Relaxed structures: Pm-3m SrTiO3(100) on I-4 ZnAl2Se4(100)

4 cells of SrTiO3(100) on 1 of ZnAl2Se4(100), with [011] along [010]; the film is strained by +0.4% and −1.7% in the plane and +0.6% along its normal. The learned potential PET-MAD placed the film on the substrate, for up to three pairs of terminations. DFT then relaxed up to 6 Å on each side of the interface, with the rest of the substrate held and the rest of the film rigid, and the same atoms of each slab alone.

The interface (14 Al, 60 O, 28 Se, 20 Sr, 20 Ti and 7 Zn atoms), relaxed in r2SCAN+rVV10:
149
Lattice="5.5429 0 0 0 10.8518 0 0 0 53.76" pbc="T T F"
Se 1.463 1.282 6.902
Se 4.113 4.137 7.013
Al 2.74 2.65 8.245
Zn 0.349 0.457 8.734
Al 5.171 4.981 8.834
Se 4.135 6.881 9.79
Se 1.454 9.416 9.844
Se 4.095 1.47 9.941
Se 1.417 3.954 9.908
Zn 2.758 5.45 11.291
Al 0.011 8.152 11.272
Al 2.786 10.835 11.259
Se 1.373 1.414 12.589
Se 4.231 3.991 12.641
Se 1.403 6.86 12.732
Se 4.083 9.417 12.676
Zn 0 0 14.044
Al 2.771 2.713 14.044
Al 0 5.426 14.044
Se 1.312 3.991 15.447
Se 4.14 6.86 15.356
Se 1.46 9.417 15.412
Se 4.175 1.435 15.504
Al 2.771 0 16.816
Zn 2.771 5.426 16.816
Al 0 8.139 16.816
Se 1.368 1.435 18.127
Se 4.231 3.991 18.184
Se 4.083 9.417 18.219
Se 1.403 6.86 18.275
Zn 0 0 19.587
Al 2.771 2.713 19.587
Al 0 5.426 19.587
Se 4.143 6.887 20.879
Se 1.451 9.405 20.941
Se 4.173 1.415 21.045
Se 1.314 4.012 20.999
Zn 2.771 5.495 22.328
Al 5.53 8.156 22.358
Al 2.753 10.828 22.354
Se 1.451 1.484 23.659
Se 4.108 3.981 23.701
Se 4.074 9.407 23.789
Se 1.402 6.909 23.858
Zn 5.221 0.438 24.849
Al 0.363 4.987 24.768
Al 2.799 2.671 25.348
Se 1.4 4.109 26.606
Se 4.1 1.296 26.676
O 2.605 2.826 29.249
O 5.368 5.555 29.246
O 5.458 0.042 29.265
O 2.616 8.243 29.256
Sr 2.6 0.081 29.419
Sr 5.391 2.815 29.399
Sr 2.629 5.547 29.43
Sr 5.392 8.242 29.444
Ti 5.394 0.102 31.162
O 3.918 1.364 31.177
O 1.143 1.551 31.21
Ti 2.618 2.815 31.152
O 4.099 4.079 31.202
O 1.325 4.266 31.202
Ti 5.391 5.526 31.16
O 3.918 6.797 31.222
O 1.147 6.972 31.213
Ti 2.62 8.243 31.172
O 4.098 9.506 31.216
O 1.332 9.682 31.246
Sr 2.624 0.104 33.208
O 5.387 0.109 33.181
O 2.627 2.812 33.173
Sr 5.393 2.815 33.205
Sr 2.622 5.527 33.209
O 5.393 5.524 33.178
O 2.626 8.234 33.184
Sr 5.393 8.24 33.211
Ti 5.394 0.101 35.121
O 1.236 1.457 35.121
O 4.008 1.457 35.121
Ti 2.622 2.814 35.121
O 1.236 4.17 35.121
O 4.008 4.17 35.121
Ti 5.394 5.527 35.121
O 1.236 6.883 35.121
O 4.008 6.883 35.121
Ti 2.622 8.24 35.121
O 1.236 9.596 35.121
O 4.008 9.596 35.121
Sr 2.622 0.101 37.084
O 5.394 0.101 37.084
O 2.622 2.814 37.084
Sr 5.394 2.814 37.084
Sr 2.622 5.527 37.084
O 5.394 5.527 37.084
O 2.622 8.24 37.084
Sr 5.394 8.24 37.084
Ti 5.394 0.101 39.046
O 1.236 1.457 39.046
O 4.008 1.457 39.046
Ti 2.622 2.814 39.046
O 1.236 4.17 39.046
O 4.008 4.17 39.046
Ti 5.394 5.527 39.046
O 1.236 6.883 39.046
O 4.008 6.883 39.046
Ti 2.622 8.24 39.046
O 1.236 9.596 39.046
O 4.008 9.596 39.046
Sr 2.622 0.101 41.009
O 5.394 0.101 41.009
O 2.622 2.814 41.009
Sr 5.394 2.814 41.009
Sr 2.622 5.527 41.009
O 5.394 5.527 41.009
O 2.622 8.24 41.009
Sr 5.394 8.24 41.009
Ti 5.364 0.107 42.938
Ti 2.593 2.82 42.938
Ti 5.364 5.533 42.938
Ti 2.593 8.246 42.938
O 1.257 1.448 42.956
O 4.026 1.456 42.954
O 1.254 4.169 42.954
O 4.028 4.161 42.956
O 1.257 6.874 42.956
O 4.026 6.882 42.954
O 1.254 9.595 42.954
O 4.028 9.587 42.956
O 5.411 0.098 44.912
O 2.639 2.811 44.912
O 5.411 5.524 44.912
O 2.639 8.236 44.912
Sr 2.589 0.105 45.007
Sr 5.36 2.818 45.007
Sr 2.589 5.531 45.007
Sr 5.36 8.244 45.007
Ti 5.324 0.104 46.759
Ti 2.553 2.817 46.759
Ti 5.324 5.53 46.759
Ti 2.553 8.243 46.759
O 1.289 1.454 46.857
O 4.059 1.457 46.852
O 1.287 4.17 46.852
O 4.061 4.167 46.857
O 1.289 6.88 46.857
O 4.059 6.883 46.852
O 1.287 9.595 46.852
O 4.061 9.593 46.857

The strained slab of Pm-3m SrTiO3(100) alone (60 O, 20 Sr and 20 Ti atoms), relaxed in r2SCAN+rVV10:
100
Lattice="5.5429 0 0 0 10.8518 0 0 0 30.72" pbc="T T F"
O 5.384 0.108 6.553
O 2.615 2.822 6.553
O 5.384 5.535 6.553
O 2.615 8.248 6.553
Sr 2.612 0.108 6.752
Sr 5.382 2.822 6.753
Sr 2.611 5.534 6.753
Sr 5.382 8.248 6.752
Ti 5.383 0.109 8.468
O 3.956 1.423 8.512
O 1.185 1.508 8.511
Ti 2.612 2.822 8.468
O 4.042 4.135 8.512
O 1.27 4.221 8.511
Ti 5.383 5.535 8.468
O 3.956 6.848 8.512
O 1.185 6.934 8.511
Ti 2.612 8.248 8.468
O 1.27 9.646 8.512
O 4.041 9.561 8.512
Sr 2.611 0.108 10.519
O 5.385 0.109 10.476
O 2.613 2.822 10.476
Sr 5.383 2.821 10.519
Sr 2.612 5.534 10.519
O 5.385 5.535 10.476
O 2.612 8.248 10.476
Sr 5.384 8.247 10.519
Ti 5.384 0.109 12.426
O 1.227 1.466 12.426
O 3.998 1.466 12.426
Ti 2.613 2.822 12.426
O 1.227 4.178 12.426
O 3.998 4.178 12.426
Ti 5.384 5.535 12.426
O 1.227 6.891 12.426
O 3.998 6.891 12.426
Ti 2.613 8.248 12.426
O 1.227 9.604 12.426
O 3.998 9.604 12.426
Sr 2.613 0.109 14.389
O 5.384 0.109 14.389
O 2.613 2.822 14.389
Sr 5.384 2.822 14.389
Sr 2.613 5.535 14.389
O 5.384 5.535 14.389
O 2.613 8.248 14.389
Sr 5.384 8.248 14.389
Ti 5.384 0.109 16.351
O 1.227 1.466 16.351
O 3.998 1.466 16.351
Ti 2.613 2.822 16.351
O 1.227 4.178 16.351
O 3.998 4.178 16.351
Ti 5.384 5.535 16.351
O 1.227 6.891 16.351
O 3.998 6.891 16.351
Ti 2.613 8.248 16.351
O 1.227 9.604 16.351
O 3.998 9.604 16.351
Sr 2.613 0.109 18.314
O 5.384 0.109 18.314
O 2.613 2.822 18.314
Sr 5.384 2.822 18.314
Sr 2.613 5.535 18.314
O 5.384 5.535 18.314
O 2.613 8.248 18.314
Sr 5.384 8.248 18.314
Ti 5.355 0.115 20.243
Ti 2.583 2.828 20.243
Ti 5.355 5.541 20.243
Ti 2.583 8.254 20.243
O 1.248 1.456 20.261
O 4.016 1.464 20.259
O 1.245 4.177 20.259
O 4.019 4.169 20.261
O 1.248 6.882 20.261
O 4.016 6.89 20.259
O 1.245 9.603 20.259
O 4.019 9.595 20.261
O 5.401 0.106 22.217
O 2.63 2.819 22.217
O 5.401 5.532 22.217
O 2.63 8.245 22.217
Sr 2.579 0.113 22.312
Sr 5.351 2.826 22.312
Sr 2.579 5.539 22.312
Sr 5.351 8.252 22.312
Ti 5.315 0.112 24.064
Ti 2.544 2.825 24.064
Ti 5.315 5.538 24.064
Ti 2.544 8.251 24.064
O 1.28 1.462 24.162
O 4.049 1.465 24.157
O 1.278 4.178 24.157
O 4.051 4.175 24.162
O 1.28 6.888 24.162
O 4.049 6.891 24.157
O 1.278 9.604 24.157
O 4.051 9.601 24.162

The interface (14 Al, 60 O, 28 Se, 20 Sr, 20 Ti and 7 Zn atoms), relaxed in r2SCAN+rVV10:
149
Lattice="5.5429 0 0 0 10.8518 0 0 0 53.76" pbc="T T F"
Se 1.463 1.282 6.848
Se 4.113 4.137 6.959
Al 2.74 2.65 8.191
Zn 0.349 0.457 8.68
Al 5.171 4.981 8.78
Se 4.135 6.881 9.736
Se 1.454 9.416 9.79
Se 4.095 1.47 9.886
Se 1.417 3.954 9.854
Zn 2.758 5.45 11.237
Al 0.011 8.152 11.218
Al 2.786 10.835 11.205
Se 1.373 1.414 12.535
Se 4.231 3.991 12.587
Se 4.083 9.417 12.622
Se 1.403 6.86 12.678
Zn 0 0 13.99
Al 2.771 2.713 13.99
Al 0 5.426 13.99
Se 4.14 6.86 15.302
Se 4.175 1.435 15.45
Se 1.312 3.991 15.393
Se 1.46 9.417 15.358
Al 2.771 0 16.762
Zn 2.771 5.426 16.762
Al 0 8.139 16.762
Se 1.368 1.435 18.073
Se 4.231 3.991 18.13
Se 1.403 6.86 18.221
Se 4.083 9.417 18.165
Zn 0 0 19.533
Al 2.771 2.713 19.533
Al 0 5.426 19.533
Se 4.141 6.875 20.833
Se 1.308 4.007 20.942
Se 1.449 9.392 20.886
Se 4.17 1.412 20.99
Zn 2.765 5.481 22.274
Al 5.524 8.152 22.312
Al 2.759 10.811 22.299
Se 1.436 1.485 23.564
Se 4.083 3.974 23.672
Se 4.088 9.412 23.735
Se 1.397 6.89 23.816
Al 0.321 5 24.739
Zn 5.26 0.459 24.831
Al 2.782 2.614 25.295
Se 1.244 3.924 26.506
Se 3.89 1.056 26.592
O 0.166 0.341 29.323
O 2.922 3.042 29.297
O 0.173 5.774 29.294
O 2.95 5.763 29.306
O 0.143 8.482 29.262
O 2.918 8.468 29.305
O 2.913 0.321 29.406
Ti 4.34 1.81 29.368
O 0.142 3.06 29.358
Ti 1.569 4.532 29.384
Ti 4.325 7.235 29.408
Ti 1.548 9.929 29.424
Sr 1.557 1.767 31.136
Sr 4.327 4.468 31.143
O 1.561 4.452 31.245
Sr 1.548 7.182 31.157
O 4.336 7.166 31.246
Sr 4.314 9.913 31.154
O 4.318 1.733 31.256
O 1.503 9.819 31.264
O 0.045 0.256 33.22
O 2.816 0.477 33.201
Ti 4.321 1.765 33.21
O 0.278 2.974 33.212
O 3.044 3.197 33.216
Ti 1.545 4.473 33.225
O 0.047 5.684 33.209
O 2.823 5.911 33.212
Ti 4.321 7.19 33.238
O 0.274 8.391 33.238
O 3.045 8.619 33.212
Ti 1.538 9.902 33.235
Sr 1.546 1.739 35.165
O 4.318 1.739 35.165
O 1.546 4.452 35.165
Sr 4.318 4.452 35.165
Sr 1.546 7.165 35.165
O 4.318 7.165 35.165
O 1.546 9.878 35.165
Sr 4.318 9.878 35.165
O 0.16 0.383 37.128
O 2.932 0.383 37.128
Ti 4.318 1.739 37.128
O 0.16 3.096 37.128
O 2.932 3.096 37.128
Ti 1.546 4.452 37.128
O 0.16 5.809 37.128
O 2.932 5.809 37.128
Ti 4.318 7.165 37.128
O 0.16 8.522 37.128
O 2.932 8.522 37.128
Ti 1.546 9.878 37.128
Sr 1.546 1.739 39.09
O 4.318 1.739 39.09
O 1.546 4.452 39.09
Sr 4.318 4.452 39.09
Sr 1.546 7.165 39.09
O 4.318 7.165 39.09
O 1.546 9.878 39.09
Sr 4.318 9.878 39.09
O 0.16 0.383 41.053
O 2.932 0.383 41.053
Ti 4.318 1.739 41.053
O 0.16 3.096 41.053
O 2.932 3.096 41.053
Ti 1.546 4.452 41.053
O 0.16 5.809 41.053
O 2.932 5.809 41.053
Ti 4.318 7.165 41.053
O 0.16 8.522 41.053
O 2.932 8.522 41.053
Ti 1.546 9.878 41.053
Sr 1.551 1.742 42.956
O 4.316 1.737 42.995
O 1.545 4.45 42.995
Sr 4.323 4.455 42.956
Sr 1.551 7.168 42.956
O 4.316 7.163 42.995
O 1.545 9.876 42.995
Sr 4.323 9.881 42.956
O 0.159 0.38 44.967
O 2.932 0.38 44.968
Ti 4.326 1.742 45.011
O 0.161 3.093 44.968
O 2.931 3.093 44.967
Ti 1.554 4.455 45.011
O 0.159 5.806 44.967
O 2.932 5.806 44.968
Ti 4.326 7.168 45.011
O 0.161 8.519 44.968
O 2.931 8.518 44.967
Ti 1.554 9.881 45.011
Sr 1.556 1.742 46.721
Sr 4.328 4.455 46.721
Sr 1.556 7.168 46.721
Sr 4.328 9.881 46.721
O 4.314 1.736 46.921
O 1.543 4.449 46.921
O 4.314 7.162 46.921
O 1.543 9.875 46.921

The strained slab of Pm-3m SrTiO3(100) alone (60 O, 20 Sr and 20 Ti atoms), relaxed in r2SCAN+rVV10:
100
Lattice="5.5429 0 0 0 10.8518 0 0 0 30.72" pbc="T T F"
O 0.202 0.37 6.563
O 2.974 0.353 6.564
Ti 4.234 1.719 6.649
O 0.186 3.081 6.56
O 2.957 3.067 6.561
Ti 1.462 4.431 6.648
O 0.203 5.796 6.564
O 2.974 5.779 6.562
Ti 4.234 7.145 6.649
O 0.185 8.507 6.56
O 2.958 8.494 6.562
Ti 1.462 9.857 6.649
Sr 1.501 1.717 8.386
Sr 4.272 4.433 8.385
Sr 1.501 7.142 8.386
Sr 4.272 9.859 8.387
O 4.319 1.72 8.498
O 1.547 4.429 8.498
O 4.319 7.146 8.498
O 1.546 9.855 8.498
O 0.045 0.247 10.459
O 2.817 0.475 10.459
Ti 4.261 1.722 10.475
O 0.28 2.955 10.462
O 3.05 3.194 10.462
Ti 1.489 4.428 10.474
O 0.044 5.673 10.459
O 2.817 5.901 10.459
Ti 4.261 7.148 10.475
O 0.28 8.38 10.462
O 3.051 8.62 10.462
Ti 1.489 9.853 10.475
Sr 1.527 1.719 12.411
O 4.299 1.719 12.411
O 1.527 4.432 12.411
Sr 4.299 4.432 12.411
Sr 1.527 7.144 12.411
O 4.299 7.144 12.411
O 1.527 9.858 12.411
Sr 4.299 9.858 12.411
O 0.141 0.362 14.373
O 2.913 0.362 14.373
Ti 4.299 1.719 14.373
O 0.141 3.075 14.373
O 2.913 3.075 14.373
Ti 1.527 4.432 14.373
O 0.141 5.788 14.373
O 2.913 5.788 14.373
Ti 4.299 7.144 14.373
O 0.141 8.501 14.373
O 2.913 8.501 14.373
Ti 1.527 9.858 14.373
Sr 1.527 1.719 16.336
O 4.299 1.719 16.336
O 1.527 4.432 16.336
Sr 4.299 4.432 16.336
Sr 1.527 7.144 16.336
O 4.299 7.144 16.336
O 1.527 9.858 16.336
Sr 4.299 9.858 16.336
O 0.141 0.362 18.299
O 2.913 0.362 18.299
Ti 4.299 1.719 18.299
O 0.141 3.075 18.299
O 2.913 3.075 18.299
Ti 1.527 4.432 18.299
O 0.141 5.788 18.299
O 2.913 5.788 18.299
Ti 4.299 7.144 18.299
O 0.141 8.501 18.299
O 2.913 8.501 18.299
Ti 1.527 9.858 18.299
Sr 1.532 1.721 20.202
O 4.297 1.716 20.241
O 1.526 4.429 20.241
Sr 4.304 4.434 20.202
Sr 1.532 7.147 20.202
O 4.297 7.142 20.241
O 1.526 9.855 20.241
Sr 4.304 9.86 20.202
O 0.14 0.359 22.212
O 2.913 0.36 22.213
O 0.142 3.073 22.213
O 2.912 3.072 22.212
O 0.14 5.785 22.212
O 2.913 5.786 22.213
O 0.142 8.499 22.213
O 2.912 8.498 22.212
Ti 4.307 1.721 22.257
Ti 1.536 4.434 22.257
Ti 4.307 7.147 22.257
Ti 1.536 9.86 22.257
Sr 1.537 1.722 23.967
Sr 4.309 4.435 23.967
Sr 1.537 7.148 23.967
Sr 4.309 9.861 23.967
O 4.295 1.715 24.167
O 1.524 4.428 24.167
O 4.295 7.141 24.167
O 1.524 9.854 24.167
